Relaxed surfaces of Nb2AlLi7O10 (P2/c)

Miller indices refer to the conventional cell with roughly a = 5.1 Å, b = 14.7 Å, c = 5.0 Å, beta = 109.2°. A slab's termination, or an adsorbate's site, needn't be the most stable one. Unless it was free, the lattice is the bulk crystal's, which may come from another functional.

A (010) slab (2 Al, 14 Li, 4 Nb and 20 O atoms), relaxed in r2SCAN:
40
Lattice="5.0405 0 0 -1.5439 4.8223 0 0 0 28.8275" pbc="T T F"
Li 3.78 0 7.782
O 2.029 1.198 7.802
O -1.052 3.625 7.802
Li 0.488 2.411 7.946
Nb 1.26 0 8.982
Li 3.008 2.411 9.077
O 4.655 1.109 9.272
O 1.362 3.713 9.272
Al 3.78 0 10.544
O 2.25 1.038 10.617
O 3.767 3.784 10.617
Li 0.488 2.411 10.678
Li 3.008 2.411 11.754
Li 1.26 0 11.917
O 4.544 1.116 12.134
O 1.473 3.707 12.134
Nb 3.78 0 13.492
Li 0.488 2.411 13.569
O 2.181 1.111 13.824
O 3.836 3.711 13.824
O -0.339 1.111 15.003
O 1.315 3.711 15.003
Nb 1.26 0 15.335
Li 3.008 2.411 15.258
O 2.023 1.116 16.693
O -1.047 3.707 16.693
Li 3.78 0 16.91
Li 0.488 2.411 17.073
Li 3.008 2.411 18.15
O -0.27 1.038 18.21
O 1.246 3.784 18.21
Al 1.26 0 18.283
O 2.135 1.109 19.555
O -1.159 3.713 19.555
Nb 3.78 0 19.845
Li 0.488 2.411 19.75
Li 3.008 2.411 20.882
Li 1.26 0 21.045
O 4.549 1.198 21.026
O 1.468 3.625 21.026

A (10-1) slab (6 Al, 42 Li, 12 Nb and 60 O atoms), relaxed in r2SCAN:
120
Lattice="5.9566 0 0 0 15.0046 0 0 0 25.3236" pbc="T T F"
O 3.905 0.764 7.097
O 0 12.781 7.069
O 3.944 3.933 7.197
Li 1.647 13.85 7.189
Li 5.201 2.438 7.327
O 0.657 6.548 7.293
O 4.079 10.063 7.287
Li 2.467 2.661 7.363
Li 4.983 8.35 7.428
Li 2.556 11.049 7.387
Li 2.184 7.848 7.461
O 0.614 0.449 7.62
Li 2.225 5.24 7.584
Nb 5.168 5.348 7.643
O 3.829 6.689 7.587
O 0.885 10.066 7.627
Al 5.388 11.135 7.609
O 3.296 12.985 7.606
Nb 4.677 14.212 7.645
O 0.733 3.787 7.709
Nb 0.786 0.858 9.442
Li 3.82 9.81 9.444
O 5.331 11.279 9.431
O 2.131 2.214 9.504
O 5.325 5.137 9.521
O 2.189 8.316 9.455
O 5.041 14.447 9.504
O 5.401 2.274 9.623
Al 0.794 3.795 9.55
O 2.184 5.056 9.644
Li 0.738 6.81 9.565
Li 3.756 7.107 9.578
O 5.347 8.398 9.59
Nb 0.848 9.626 9.557
Li 3.64 12.416 9.625
Li 0.788 12.546 9.673
O 2.033 14.316 9.715
Li 3.796 1.041 9.809
Li 3.779 3.794 9.752
O 2.213 11.183 9.824
O 0.816 3.818 11.421
O 0.753 0.596 11.527
O 3.623 6.687 11.547
O 0.854 9.879 11.544
Li 5.299 2.623 11.625
Nb 2.217 5.412 11.598
Li 5.223 8.079 11.622
Li 5.218 11.178 11.586
O 3.489 12.739 11.632
Li 5.102 14.117 11.59
O 3.636 0.58 11.705
Li 2.194 2.455 11.672
Li 5.208 5.298 11.664
O 0.82 6.685 11.661
Li 2.229 8.235 11.666
Al 2.254 11.14 11.681
O 0.81 12.711 11.715
Nb 2.093 14.114 11.696
O 3.675 3.82 11.775
O 3.656 9.907 11.774
O 2.262 5.098 13.55
O 2.243 11.185 13.549
Nb 3.825 0.891 13.628
O 5.108 2.294 13.609
Al 3.664 3.865 13.642
O 2.282 14.425 13.618
Li 0.816 0.887 13.734
O 2.429 2.266 13.692
Li 0.7 3.827 13.738
Li 3.689 6.77 13.658
Li 0.695 6.926 13.702
O 5.097 8.319 13.662
Nb 3.701 9.593 13.726
Li 0.71 9.707 13.66
Li 0.619 12.382 13.699
Li 3.723 12.55 13.652
O 5.064 5.126 13.78
O 2.294 8.318 13.777
O 5.164 14.409 13.797
O 5.101 11.186 13.903
O 3.705 3.822 15.499
Li 2.122 13.963 15.514
O 3.885 0.689 15.609
Li 2.139 11.211 15.572
Li 5.129 2.459 15.651
Li 2.278 2.588 15.699
O 0.571 6.606 15.734
Li 2.162 7.897 15.745
O 3.734 9.948 15.68
O 0.517 12.73 15.701
O 0.877 0.558 15.819
Nb 5.069 5.379 15.767
Li 5.18 8.195 15.759
O 0.593 9.868 15.803
Al 5.124 11.209 15.773
O 3.787 12.791 15.82
O 0.587 3.726 15.893
Li 2.098 5.195 15.879
O 3.729 6.688 15.869
Nb 5.132 14.146 15.881
O 5.185 11.218 17.615
Nb 1.241 0.792 17.679
O 2.622 2.019 17.718
Al 0.53 3.87 17.715
O 5.032 4.939 17.696
O 2.089 8.316 17.736
Nb 0.75 9.656 17.681
Li 3.693 9.765 17.74
O 5.304 14.556 17.703
Li 3.362 3.956 17.937
Li 0.934 6.654 17.896
Li 3.733 7.156 17.863
O 1.839 4.941 18.037
O 5.261 8.457 18.031
Li 3.451 12.344 17.961
Li 0.716 12.567 17.996
Li 4.271 1.155 18.134
O 1.974 11.072 18.126
O 2.013 14.241 18.227
O 5.917 2.224 18.254

A (11-1) slab (6 Al, 42 Li, 12 Nb and 60 O atoms), relaxed in r2SCAN with the first 46 atoms held:
120
Lattice="5.9566 0 0 -2.9589 15.5496 0 0 0 27.2547" pbc="T T F"
Li 2.2 0.674 11.367
O 3.747 1.853 11.51
O 2.268 9.503 11.477
O 0.652 1.763 11.84
O -0.827 9.413 11.807
Li 0.72 10.592 11.95
Li 3.699 10.737 11.989
Li 2.2 3.209 12.056
Nb 5.178 3.34 12.092
O 0.623 4.581 12.365
O 2.259 12.588 12.399
O 3.777 4.548 12.486
O -0.818 12.541 12.574
Li 2.2 5.827 12.769
Li -0.779 6.067 12.834
Nb -2.258 14.025 12.884
Li 0.72 13.971 12.869
O 3.773 7.71 13.196
O -0.914 15.345 13.207
O 2.355 15.327 13.273
O 0.626 7.667 13.353
Li 3.679 1.271 13.644
Al -0.779 8.87 13.596
Li 2.2 8.924 13.611
Al 0.701 1.325 13.659
O 5.253 2.528 13.901
O 0.565 10.418 13.981
O 3.834 10.4 14.048
O 2.106 2.485 14.059
Li 0.701 4.128 14.421
Nb -0.779 11.72 14.371
Li 2.2 11.773 14.386
Li 3.679 4.368 14.486
O -2.218 13.204 14.681
O 2.102 5.647 14.769
O -0.7 5.614 14.89
O 0.661 13.156 14.856
Nb 0.701 6.855 15.162
Li 3.679 6.987 15.198
Li -0.779 15.008 15.265
Li 2.2 15.153 15.305
O 0.75 0.782 15.448
O -0.73 8.432 15.414
O 2.131 8.342 15.744
O 3.611 0.692 15.778
Li 3.679 9.521 15.888
O 0.941 3.07 7.441
Li 2.25 1.738 7.484
Li 5.281 2.182 7.516
O -0.472 14.58 7.732
O 3.641 2.949 7.919
Li 5.045 4.543 8.246
O 3.455 5.683 8.2
Nb 2.089 4.388 8.276
O 0.723 5.662 8.558
O 2.279 13.774 8.677
Li -0.466 7.234 8.845
Li 2.123 7.202 8.769
Li -2.184 15.097 8.907
Nb 0.727 15.027 8.967
O 5.03 0.944 9.072
O 0.718 8.688 9.177
O 2.406 1.007 9.401
O 3.511 8.824 9.391
Li -0.79 9.903 9.545
Al 3.719 2.354 9.697
Al 1.961 9.725 9.746
Li 0.771 2.254 9.857
O 2.287 3.705 10.036
O 1.087 11.355 9.981
O 5.111 3.559 10.121
O -2.138 11.629 10.09
Nb 2.4 12.756 10.313
Li 3.672 5.237 10.517
Li 0.689 5.474 10.563
Li -0.575 12.616 10.626
O 0.623 14.147 10.651
O -0.874 6.732 10.799
O -2.339 14.33 10.936
O 2.3 6.698 10.966
Nb 3.696 7.947 11.206
Li 5.215 0.512 11.348
Li 0.68 8.003 11.278
Li 0.664 9.683 15.907
Nb 2.183 2.248 16.049
Li 5.199 2.192 15.977
O 3.579 3.497 16.289
O -0.697 11.415 16.319
O 0.796 3.463 16.455
O 2.297 11.598 16.603
Li -2.462 13.129 16.628
Li -0.767 4.721 16.691
Li 2.207 4.959 16.738
Nb 0.52 12.989 16.941
O 0.768 6.636 17.134
O 3.592 6.49 17.219
O -0.899 14.116 17.165
O 1.833 14.39 17.274
Li -0.848 7.941 17.397
Al 3.918 0.47 17.509
Al 2.159 7.841 17.558
Li 0.713 0.292 17.71
O 2.368 1.371 17.864
O 3.473 9.188 17.854
O 5.161 1.507 18.078
O 0.848 9.251 18.183
Li -0.852 10.647 18.348
Nb 2.193 10.718 18.287
Li 0.389 2.961 18.41
Li 3.756 2.993 18.486
O 0.641 11.971 18.577
O -0.801 4.533 18.697
Li 0.834 5.652 19.009
Nb 3.79 5.807 18.978
O 2.424 4.512 19.055
O 2.237 7.246 19.335
O 3.392 11.165 19.523
Li 0.598 8.013 19.739
O -1.019 7.125 19.814
Li 3.629 8.457 19.771

A (151) slab (10 Al, 70 Li, 20 Nb and 100 O atoms), relaxed in r2SCAN:
200
Lattice="8.1615 0 0 4.0098 21.1398 0 0 0 23.7849" pbc="T T F"
O 5.496 10.187 6.893
O 8.982 10.526 7.135
O 7.23 0.498 7.189
O 7.519 4.208 7.304
O 5.181 6.552 7.259
O 6.923 16.927 7.326
Li 11.015 18.598 7.277
Li 9.392 20.734 7.34
Li 4.745 4.304 7.385
Li 7.164 6.111 7.393
Li 2.748 11.248 7.407
O 3.18 16.676 7.396
Li 9.115 17.007 7.435
Li 7.412 18.867 7.408
O 2.876 4.36 7.514
Li 3.091 6.265 7.459
Li 9.167 8.566 7.529
O 9.24 18.953 7.472
Li 4.954 20.81 7.477
Nb 5.257 8.369 7.65
O 3.054 13.057 7.596
O 4.833 18.895 7.563
O 2.972 0.101 7.731
Li 3.004 2.18 7.662
Al 1.142 4.225 7.741
O 3.237 8.535 7.744
Nb 7.243 10.782 7.653
O 7.059 12.633 7.717
Li 9.284 13.1 7.736
O 4.979 14.988 7.73
Li 7.088 14.998 7.652
Nb 7.206 2.219 7.761
O 1.003 2.404 7.792
O 5.256 2.493 7.787
O 9.168 6.272 7.761
O 7.162 8.484 7.759
Li 4.972 13.116 7.823
Al 3.082 14.865 7.81
O 9.317 14.973 7.801
Nb 5.128 17.027 7.826
Li 9.246 18.795 9.319
Li 3.115 4.113 9.504
O 7.183 10.659 9.528
Al 5.043 2.203 9.625
O 9.287 8.433 9.645
O 5.084 8.514 9.563
Li 4.943 19.095 9.635
Nb 7.152 21.047 9.551
Li 1.247 2.117 9.725
O 3.23 2.187 9.739
O 7.013 2.249 9.674
O 1.057 4.418 9.666
Nb 9.266 6.358 9.653
O 3.02 10.639 9.7
Li 3.084 12.856 9.66
O 8.96 12.867 9.697
O 7.176 14.761 9.706
O 2.974 14.922 9.683
O 5.131 17.071 9.695
O 5.07 0.37 9.773
Li 7.172 4.303 9.829
Li 5.05 6.327 9.821
O 3.013 6.581 9.812
Li 7.245 8.689 9.797
Nb 3.027 8.81 9.753
O 5.276 12.746 9.794
Al 7.12 12.924 9.766
Li 5.113 14.953 9.789
Nb 9.143 15.06 9.813
O 7.196 19.222 9.763
O 1.145 0.136 9.876
O 5.099 4.23 9.911
O 7.246 6.456 9.905
O 9.082 16.927 9.853
Li 11.209 17.004 9.872
Li 11.08 21.073 9.858
Li 5.181 10.87 10.024
O 11.111 19.129 9.984
Li 9.159 11.057 10.12
Li 7.113 17.247 10.071
O 7.058 12.669 11.612
Al 1.076 0.003 11.706
Li 7.206 1.935 11.659
Li 3.071 2.02 11.687
O 9.134 6.412 11.727
O 3.137 8.728 11.686
O 9.224 14.887 11.74
Li 5.093 0.05 11.768
O 2.922 0.118 11.784
O 5.176 2.308 11.802
Nb 5.136 4.189 11.842
O 5.218 6.335 11.844
O 3.172 12.616 11.783
Nb 11.198 19.004 11.849
O 7.386 0.071 11.88
Li 1.057 4.202 11.85
O 7.095 4.475 11.941
Li 3.095 6.609 11.935
Nb 7.177 6.621 11.943
O 4.928 10.739 11.904
Nb 5.125 12.946 11.936
Li 9.177 12.868 11.864
O 5.064 14.814 11.852
Li 7.182 14.987 11.891
Li 3.036 15.06 11.925
Li 5.126 16.89 11.86
Li 9.141 16.963 11.893
O 11.259 17.136 11.933
Li 7.146 19.082 11.921
O 7.137 8.502 11.983
O 9.391 10.692 12.001
Li 7.22 10.76 12.017
O 7.099 17.063 12.045
O 4.99 19.334 12.002
O 1.014 2.082 12.098
O 3.179 4.398 12.058
Li 9.242 8.79 12.098
Li 5.107 8.875 12.126
Al 3.076 10.807 12.079
O 9.265 19.281 12.173
Li 9.21 14.703 13.714
Li 7.164 20.893 13.665
O 5.212 12.821 13.801
Li 11.142 21.08 13.761
O 5.067 4.354 13.88
O 7.214 6.58 13.874
O 3.006 10.674 13.909
Li 5.243 10.877 13.927
Li 5.114 14.946 13.913
O 7.241 15.023 13.932
Nb 1.125 2 14.032
Li 5.068 2.121 13.987
O 1.139 4.229 13.973
Li 7.264 4.484 13.964
Li 5.141 6.507 13.956
O 9.083 8.623 14.045
O 7.243 10.44 14.011
O 9.127 12.728 14.022
Nb 7.18 16.889 13.971
Li 11.21 16.997 13.996
Al 9.203 19.026 14.019
O 11.047 19.203 13.99
O 1.131 0.171 14.085
O 3.026 2.377 14.14
Nb 3.047 4.452 14.132
O 3.095 6.392 14.119
O 5.3 8.561 14.111
Li 2.904 8.693 14.059
Li 3.218 12.855 14.15
O 3.031 14.879 14.09
O 5.188 17.028 14.102
O 9.147 17.189 14.079
Li 5.077 19.093 14.124
O 7.363 19.083 14.088
O 7.229 2.296 14.221
Al 7.27 8.607 14.16
Nb 9.17 10.903 14.233
O 5.13 0.151 14.257
Li 9.198 6.697 14.281
Li 7.076 13.155 14.466
O 0.915 2.275 16.041
O 5.151 2.327 16.026
O 3.145 4.538 16.024
Al 3.01 6.585 16.044
O 7.057 8.317 15.998
O 3.149 8.406 15.993
Nb 5.107 8.591 16.024
Nb 3.033 14.922 15.959
O 7.006 16.976 15.984
Al 5.079 17.085 15.975
Li 7.039 18.85 16.049
Li 11.35 18.834 15.962
Nb 5.07 0.028 16.131
Nb 7.056 2.441 16.135
Li 9.309 8.63 16.123
O 9.341 10.709 16.054
Li 9.235 16.952 16.133
O 11.344 16.962 16.055
O 9.264 19.317 16.068
O 3.329 13.055 16.222
O 5.108 18.893 16.189
Li 3.147 2.244 16.256
Li 1.061 4.545 16.326
O 1.275 6.45 16.271
Li 3.207 11.14 16.308
O 7.083 12.997 16.313
Li 7.208 14.943 16.35
Li 5.15 4.699 16.392
Li 7.569 6.506 16.4
Li 6.931 11.216 16.445
Li 8.911 13.083 16.377
O 4.982 15.274 16.389
Li 5.413 20.702 16.378
O 7.132 4.258 16.525
O 4.795 6.602 16.481
Li 5.307 13.352 16.508
O 9.4 15.023 16.459
O 3.331 0.284 16.649
O 5.083 10.312 16.596
O 6.817 0.623 16.892
